Relaxed structures: Fm-3m VN(100) on F-43m CdSe(100)

9 cells of VN(100) on 4 of CdSe(100), with [01-1] along [01-1]; the film is strained by −0.6% and −0.6% in the plane and +0.6% along its normal. The learned potential PET-MAD placed the film on the substrate, for up to three pairs of terminations. DFT then relaxed up to 6 Å on each side of the interface, with the rest of the substrate held and the rest of the film rigid, and the same atoms of each slab alone.

The strained slab of Fm-3m VN(100) alone (54 N and 54 V atoms), relaxed in r2SCAN+rVV10:
108
Lattice="0 8.6421 0 -8.6421 0 0 0 0 24" pbc="T T F"
N -7.161 2.791 6.707
N -4.291 2.81 6.709
N -7.181 5.661 6.714
N -4.31 5.682 6.714
N -1.417 2.795 6.777
N -1.412 5.681 6.785
N -7.179 8.559 6.775
N -4.294 8.556 6.778
N -1.416 8.559 6.858
V -8.583 1.369 7.035
V -5.714 1.362 7.011
V -2.868 1.395 7.035
V -8.607 4.21 7.012
V -5.732 4.232 6.971
V -2.863 4.263 7.014
V -8.602 7.086 7.038
V -5.762 7.109 7.012
V -2.892 7.107 7.038
V -7.178 2.794 8.81
V -4.291 2.796 8.812
V -7.181 5.679 8.815
V -4.296 5.682 8.817
N -5.726 1.356 8.938
V -1.431 2.783 8.879
N -8.619 4.226 8.939
N -5.736 4.237 8.89
N -2.855 4.248 8.941
V -1.4 5.689 8.885
N -5.747 7.119 8.94
V -4.283 8.543 8.879
V -7.188 8.573 8.878
V -1.414 8.559 8.948
N -2.863 1.349 8.964
N -8.624 1.364 8.963
N -8.609 7.126 8.966
N -2.848 7.11 8.966
N -7.099 2.766 10.943
N -4.265 2.875 10.944
N -7.203 5.596 10.945
N -4.378 5.705 10.946
N -7.169 0.012 10.977
N -1.508 2.806 10.978
N -1.318 5.672 10.98
N -4.303 8.465 10.978
N -1.415 8.559 11.023
V -5.572 1.367 11.077
V -3.01 1.351 11.068
V -8.624 1.511 11.066
V -8.605 4.074 11.076
V -5.737 4.227 11.07
V -2.865 4.407 11.075
V -2.85 6.961 11.067
V -8.458 7.125 11.068
V -5.904 7.107 11.076
N -8.617 1.358 13.033
N -5.737 1.358 13.033
N -2.856 1.358 13.033
V -7.177 2.798 13.033
V -4.296 2.798 13.033
V -1.415 2.798 13.033
N -8.617 4.239 13.033
N -5.737 4.239 13.033
N -2.856 4.239 13.033
V -7.177 5.679 13.033
V -4.296 5.679 13.033
V -1.415 5.679 13.033
N -8.617 7.12 13.033
N -5.737 7.12 13.033
N -2.856 7.12 13.033
V -7.177 8.56 13.033
V -4.296 8.56 13.033
V -1.415 8.56 13.033
N -7.174 2.795 15.071
N -4.293 2.795 15.071
N -1.412 2.795 15.071
N -7.174 5.676 15.071
N -4.293 5.676 15.071
N -1.412 5.676 15.071
N -7.174 8.557 15.071
N -4.293 8.557 15.071
N -1.412 8.557 15.071
V -8.616 1.354 15.191
V -5.735 1.354 15.191
V -2.855 1.354 15.191
V -8.616 4.234 15.191
V -5.735 4.234 15.191
V -2.855 4.234 15.191
V -8.616 7.115 15.191
V -5.735 7.115 15.191
V -2.855 7.115 15.191
V -7.177 2.799 16.994
V -4.296 2.799 16.994
V -1.415 2.799 16.994
V -7.177 5.68 16.994
V -4.296 5.68 16.994
V -1.415 5.68 16.994
V -7.177 8.561 16.994
V -4.296 8.561 16.994
V -1.415 8.561 16.994
N -8.613 1.361 17.249
N -5.732 1.361 17.249
N -2.852 1.361 17.249
N -8.613 4.242 17.249
N -5.732 4.242 17.249
N -2.852 4.242 17.249
N -8.613 7.122 17.249
N -5.732 7.122 17.249
N -2.852 7.122 17.249

The interface (32 Cd, 54 N, 32 Se and 54 V atoms), relaxed in r2SCAN+rVV10:
172
Lattice="0 8.6421 0 -8.6421 0 0 0 0 51.2" pbc="T T F"
Se -6.499 4.314 6.82
Se -2.178 8.635 6.82
Cd -2.158 1.644 8.693
Cd -6.486 2.676 8.704
Cd -6.479 5.965 8.693
Cd -2.165 6.997 8.704
Se -4.322 2.162 10.15
Se -0.007 2.163 10.157
Se -4.329 6.485 10.157
Se -0.001 6.483 10.15
Cd -8.619 0.001 11.697
Cd -4.342 0.005 11.7
Cd -4.298 4.322 11.697
Cd -0.021 4.327 11.7
Se -6.482 0 13.218
Se -2.16 0 13.218
Se -6.482 4.321 13.218
Se -2.16 4.321 13.218
Cd -6.482 2.16 14.746
Cd -2.16 2.16 14.746
Cd -6.482 6.482 14.746
Cd -2.16 6.482 14.746
Se -4.321 2.16 16.274
Se 0 2.16 16.274
Se -4.321 6.482 16.274
Se 0 6.482 16.274
Cd -4.321 0 17.801
Cd 0 0 17.801
Cd -4.321 4.321 17.801
Cd 0 4.321 17.801
Se -6.482 0 19.329
Se -2.16 0 19.329
Se -6.482 4.321 19.329
Se -2.16 4.321 19.329
Cd -6.482 2.16 20.857
Cd -2.16 2.16 20.857
Cd -6.482 6.482 20.857
Cd -2.16 6.482 20.857
Se -4.321 2.16 22.385
Se 0 2.16 22.385
Se -4.321 6.482 22.385
Se 0 6.482 22.385
Cd -4.321 0 23.912
Cd 0 0 23.912
Cd -4.321 4.321 23.912
Cd 0 4.321 23.912
Se -6.482 0 25.44
Se -2.16 0 25.44
Se -6.482 4.321 25.44
Se -2.16 4.321 25.44
Cd -6.257 6.477 26.894
Cd -2.246 6.502 26.931
Cd -2.291 2.147 27.021
Cd -6.517 2.189 27.046
Se -8.556 6.17 28.123
Se -0.097 1.667 28.488
Se -4.373 2.546 28.641
Se -4.278 6.545 28.669
Cd -0.337 3.939 29.524
Cd -4.957 0.248 29.605
Cd -8.548 7.465 30.349
Cd -4.088 5.377 31.131
Se -6.84 0.313 31.419
Se -1.313 5.454 31.376
N -2.622 1.006 33.744
N -8.444 3.89 33.822
N -5.562 3.878 33.777
N -2.723 3.893 33.796
N -5.54 6.811 33.79
N -8.401 1.042 33.943
N -5.499 1.093 33.883
V -1.271 5.233 33.943
V -4.311 5.331 33.927
N -8.438 6.825 33.901
N -2.669 6.776 33.874
V -6.812 8.253 33.949
V -4.003 2.396 34.05
V -1.252 2.449 34.078
V -6.985 2.583 34.051
V -7.017 5.355 34.072
V -4.05 8.272 34.078
V -1.234 8.273 34.083
V -2.634 3.978 35.844
V -8.457 0.987 35.93
V -5.602 0.976 35.904
V -2.68 1.043 35.886
V -8.457 3.933 35.89
V -5.531 3.928 35.868
V -2.643 6.746 35.861
V -8.409 6.84 35.876
V -5.536 6.784 35.87
N -6.999 2.477 35.985
N -4.108 2.477 35.974
N -1.236 2.479 36.003
N -6.992 5.359 36.003
N -4.099 5.356 35.971
N -1.195 5.377 36.005
N -6.993 8.217 36.005
N -4.096 8.227 36.005
N -1.256 8.228 36.024
N -5.536 1.039 38.036
N -2.663 1.03 38.018
N -8.432 3.912 38.034
N -5.545 3.913 38.018
N -2.671 3.911 38.021
N -5.551 6.796 38.032
N -2.679 6.779 38.045
N -8.416 1.037 38.057
V -6.962 2.495 38.121
V -4.09 2.472 38.132
V -1.224 2.466 38.117
V -4.13 5.336 38.132
V -7.005 5.357 38.127
V -1.249 5.35 38.134
N -8.432 6.795 38.053
V -6.977 8.249 38.13
V -4.096 8.223 38.122
V -1.226 8.218 38.13
V -8.429 1.032 40.11
V -5.548 1.032 40.11
V -2.667 1.032 40.11
N -6.988 2.473 40.11
N -4.108 2.473 40.11
N -1.227 2.473 40.11
V -8.429 3.913 40.11
V -5.548 3.913 40.11
V -2.667 3.913 40.11
N -6.988 5.353 40.11
N -4.108 5.353 40.11
N -1.227 5.353 40.11
V -8.429 6.794 40.11
V -5.548 6.794 40.11
V -2.667 6.794 40.11
N -6.988 8.234 40.11
N -4.108 8.234 40.11
N -1.227 8.234 40.11
N -8.425 1.029 42.148
N -5.545 1.029 42.148
N -2.664 1.029 42.148
N -8.425 3.91 42.148
N -5.545 3.91 42.148
N -2.664 3.91 42.148
N -8.425 6.791 42.148
N -5.545 6.791 42.148
N -2.664 6.791 42.148
V -6.987 2.468 42.268
V -4.106 2.468 42.268
V -1.226 2.468 42.268
V -6.987 5.349 42.268
V -4.106 5.349 42.268
V -1.226 5.349 42.268
V -6.987 8.23 42.268
V -4.106 8.23 42.268
V -1.226 8.23 42.268
V -8.429 1.033 44.07
V -5.548 1.033 44.07
V -2.667 1.033 44.07
V -8.429 3.914 44.07
V -5.548 3.914 44.07
V -2.667 3.914 44.07
V -8.429 6.795 44.07
V -5.548 6.795 44.07
V -2.667 6.795 44.07
N -6.984 2.475 44.325
N -4.104 2.475 44.325
N -1.223 2.475 44.325
N -6.984 5.356 44.325
N -4.104 5.356 44.325
N -1.223 5.356 44.325
N -6.984 8.237 44.325
N -4.104 8.237 44.325
N -1.223 8.237 44.325
